Relaxed surfaces of Ti4SiN2 (P63/mmc)

Miller indices refer to the conventional cell with roughly a = 3.0 Å, c = 22.5 Å. A slab's termination, or an adsorbate's site, needn't be the most stable one. Unless it was free, the lattice is the bulk crystal's, which may come from another functional.

A (10-10) slab (16 N, 8 Si and 32 Ti atoms), relaxed in r2SCAN:
56
Lattice="2.9863 0 0 0 22.2784 0 0 0 28.4933" pbc="T T F"
Si 1.493 5.57 7.499
Ti 0 3.622 8.364
Ti 0 7.517 8.364
N 1.493 2.363 9.002
N 1.493 8.776 9.002
Ti 0 1.305 9.928
Ti 0 9.834 9.928
Si 0 5.57 10.03
Ti 1.493 3.551 10.848
Ti 1.493 7.588 10.848
Ti 1.493 12.35 10.935
Ti 1.493 21.068 10.935
N 0 13.538 11.61
N 0 19.879 11.61
N 0 2.361 11.674
N 0 8.778 11.674
Ti 1.493 1.169 12.519
Si 1.493 5.57 12.527
Ti 1.493 9.97 12.519
Ti 1.493 14.66 12.525
Ti 1.493 18.758 12.525
Si 0 16.709 13.288
Ti 0 3.561 13.38
Ti 0 7.578 13.38
Ti 0 12.334 13.413
Ti 0 21.083 13.413
N 1.493 13.522 14.236
N 1.493 19.895 14.236
N 1.493 2.383 14.257
N 1.493 8.756 14.257
Ti 0 1.195 15.081
Ti 0 9.944 15.081
Ti 0 14.701 15.113
Ti 0 18.717 15.113
Si 0 5.57 15.205
Ti 1.493 3.521 15.968
Ti 1.493 7.618 15.968
Ti 1.493 12.309 15.974
Si 1.493 16.709 15.966
Ti 1.493 21.109 15.974
N 0 13.5 16.819
N 0 19.918 16.819
N 0 2.399 16.883
N 0 8.74 16.883
Ti 1.493 1.21 17.559
Ti 1.493 9.929 17.559
Ti 1.493 14.69 17.645
Ti 1.493 18.727 17.645
Si 0 16.709 18.463
Ti 0 12.444 18.565
Ti 0 20.973 18.565
N 1.493 13.502 19.491
N 1.493 19.916 19.491
Ti 0 14.761 20.129
Ti 0 18.656 20.129
Si 1.493 16.709 20.994

A (10-11) slab (16 N, 8 Si and 32 Ti atoms), relaxed in r2SCAN:
56
Lattice="2.9863 0 0 1.4932 22.428 0 0 0 27.1168" pbc="T T F"
Si 1.493 5.361 7.427
Ti 2.986 3.341 8.1
Ti 2.986 7.182 8.511
N 1.493 2.016 8.591
N 1.493 8.34 9.3
Ti 2.986 12.177 9.272
Ti 2.986 0.861 9.392
Si 2.986 5.097 9.983
N 1.493 13.261 9.99
Ti 2.986 20.679 10.138
Ti 2.986 9.411 10.252
Ti 1.493 2.993 10.554
N 1.493 19.426 10.689
Ti 1.493 7.041 10.996
Ti 2.986 14.208 11.069
N 2.986 1.718 11.239
Ti 2.986 18.219 11.488
Ti 1.493 11.769 11.601
N 2.986 8.15 11.929
Ti 1.493 0.444 11.955
Si 1.493 16.126 12.068
Si 1.493 4.832 12.436
N 2.986 12.837 12.616
Ti 1.493 20.435 12.608
Ti 1.493 9.182 12.937
Ti 2.986 2.725 13.058
N 2.986 19.174 13.306
Ti 2.986 6.736 13.498
Ti 1.493 13.903 13.618
N 1.493 1.465 13.811
Ti 1.493 17.913 14.059
Ti 2.986 11.456 14.179
Ti 2.986 0.203 14.509
N 1.493 7.801 14.501
Si 2.986 15.806 14.681
Si 2.986 4.512 15.049
N 1.493 12.488 15.188
Ti 2.986 20.195 15.162
Ti 2.986 8.87 15.516
Ti 1.493 2.42 15.629
N 1.493 18.921 15.878
Ti 1.493 6.43 16.048
Ti 2.986 13.598 16.121
N 2.986 1.212 16.428
Ti 2.986 17.645 16.563
Ti 1.493 11.228 16.865
Ti 2.986 22.387 16.979
N 2.986 7.378 17.127
Si 1.493 15.542 17.134
Ti 1.493 19.778 17.725
Ti 1.493 8.462 17.845
N 2.986 12.298 17.816
N 2.986 18.623 18.526
Ti 1.493 13.456 18.605
Ti 1.493 17.297 19.017
Si 2.986 15.278 19.69

A (20-21) slab (32 N, 16 Si and 64 Ti atoms), relaxed in r2SCAN:
112
Lattice="2.9863 0 0 1.4932 44.6317 0 0 0 29.1156" pbc="T T F"
Si 1.493 5.457 7.532
Ti 2.986 3.468 8.301
Ti 2.986 7.359 8.496
Si 1.493 27.725 8.681
N 1.493 2.181 8.879
N 1.493 8.582 9.2
Ti 2.986 25.739 9.452
Ti 2.986 29.599 9.673
Ti 2.986 1.08 9.753
N 1.493 24.439 10.007
Si 2.986 5.33 10.059
Ti 2.986 9.589 10.18
Ti 2.986 34.631 10.185
N 1.493 30.796 10.402
Ti 2.986 43.159 10.629
Ti 1.493 3.277 10.782
N 1.493 35.75 10.849
Ti 2.986 23.325 10.864
Ti 1.493 7.301 10.983
Si 2.986 27.588 11.246
N 1.493 41.938 11.245
Ti 1.493 12.046 11.309
Ti 2.986 31.913 11.299
N 2.986 2.049 11.549
Ti 1.493 20.747 11.743
N 2.986 8.446 11.87
Ti 1.493 25.512 11.918
Ti 2.986 36.749 11.881
N 2.986 13.199 12.043
Ti 2.986 40.774 12.105
Ti 1.493 29.582 12.16
Ti 1.493 0.818 12.335
N 2.986 19.524 12.356
Ti 1.493 34.338 12.532
Si 1.493 5.204 12.56
N 2.986 24.271 12.666
Ti 1.493 9.592 12.775
Si 1.493 38.714 12.786
Ti 1.493 14.272 13.013
N 2.986 30.739 13.036
Ti 1.493 43.05 13.107
Ti 1.493 18.357 13.212
Ti 2.986 3.16 13.315
Ti 1.493 23.033 13.446
Ti 2.986 7.161 13.514
N 2.986 35.456 13.493
Si 1.493 27.446 13.706
Ti 2.986 11.906 13.783
Si 2.986 16.275 13.875
N 2.986 41.825 13.87
Ti 1.493 31.82 13.993
N 1.493 1.941 14.134
Ti 2.986 20.629 14.22
Ti 2.986 25.371 14.431
Ti 1.493 36.57 14.442
N 1.493 8.292 14.45
N 1.493 13.05 14.666
Ti 2.986 29.403 14.673
Ti 1.493 40.603 14.685
Ti 2.986 0.713 14.896
N 1.493 19.401 14.982
Ti 2.986 34.154 15.123
Si 2.986 5.066 15.241
N 1.493 24.149 15.246
Ti 2.986 9.436 15.333
Si 2.986 38.527 15.409
Ti 2.986 14.181 15.601
N 1.493 30.518 15.622
Ti 2.986 42.94 15.67
Ti 2.986 18.182 15.8
Ti 1.493 2.985 15.903
Ti 2.986 22.924 16.008
Ti 1.493 7.07 16.103
N 1.493 35.235 16.08
Ti 1.493 11.75 16.34
Si 2.986 27.259 16.329
N 1.493 41.702 16.449
Si 1.493 16.138 16.556
Ti 2.986 31.635 16.584
N 2.986 1.817 16.76
Ti 1.493 20.524 16.781
Ti 1.493 25.199 17.01
Ti 2.986 36.391 16.956
N 2.986 8.143 17.072
N 2.986 12.896 17.246
Ti 1.493 29.225 17.235
Ti 2.986 40.461 17.197
Ti 1.493 0.595 17.373
N 2.986 19.293 17.567
Ti 1.493 9.295 17.807
Ti 1.493 34.06 17.817
N 2.986 24.036 17.87
Si 1.493 38.386 17.87
Ti 1.493 14.041 18.132
Ti 1.493 18.065 18.334
N 2.986 30.224 18.267
Ti 1.493 42.648 18.252
Ti 1.493 22.814 18.487
N 2.986 35.178 18.714
Ti 2.986 11.753 18.936
Ti 1.493 31.342 18.93
Si 2.986 16.012 19.057
N 2.986 41.535 19.109
Ti 2.986 20.262 19.363
Ti 1.493 36.375 19.443
Ti 1.493 40.234 19.664
N 1.493 12.76 19.916
N 1.493 19.161 20.237
Si 2.986 38.249 20.435
Ti 2.986 13.983 20.619
Ti 2.986 17.874 20.814
Si 1.493 15.885 21.584
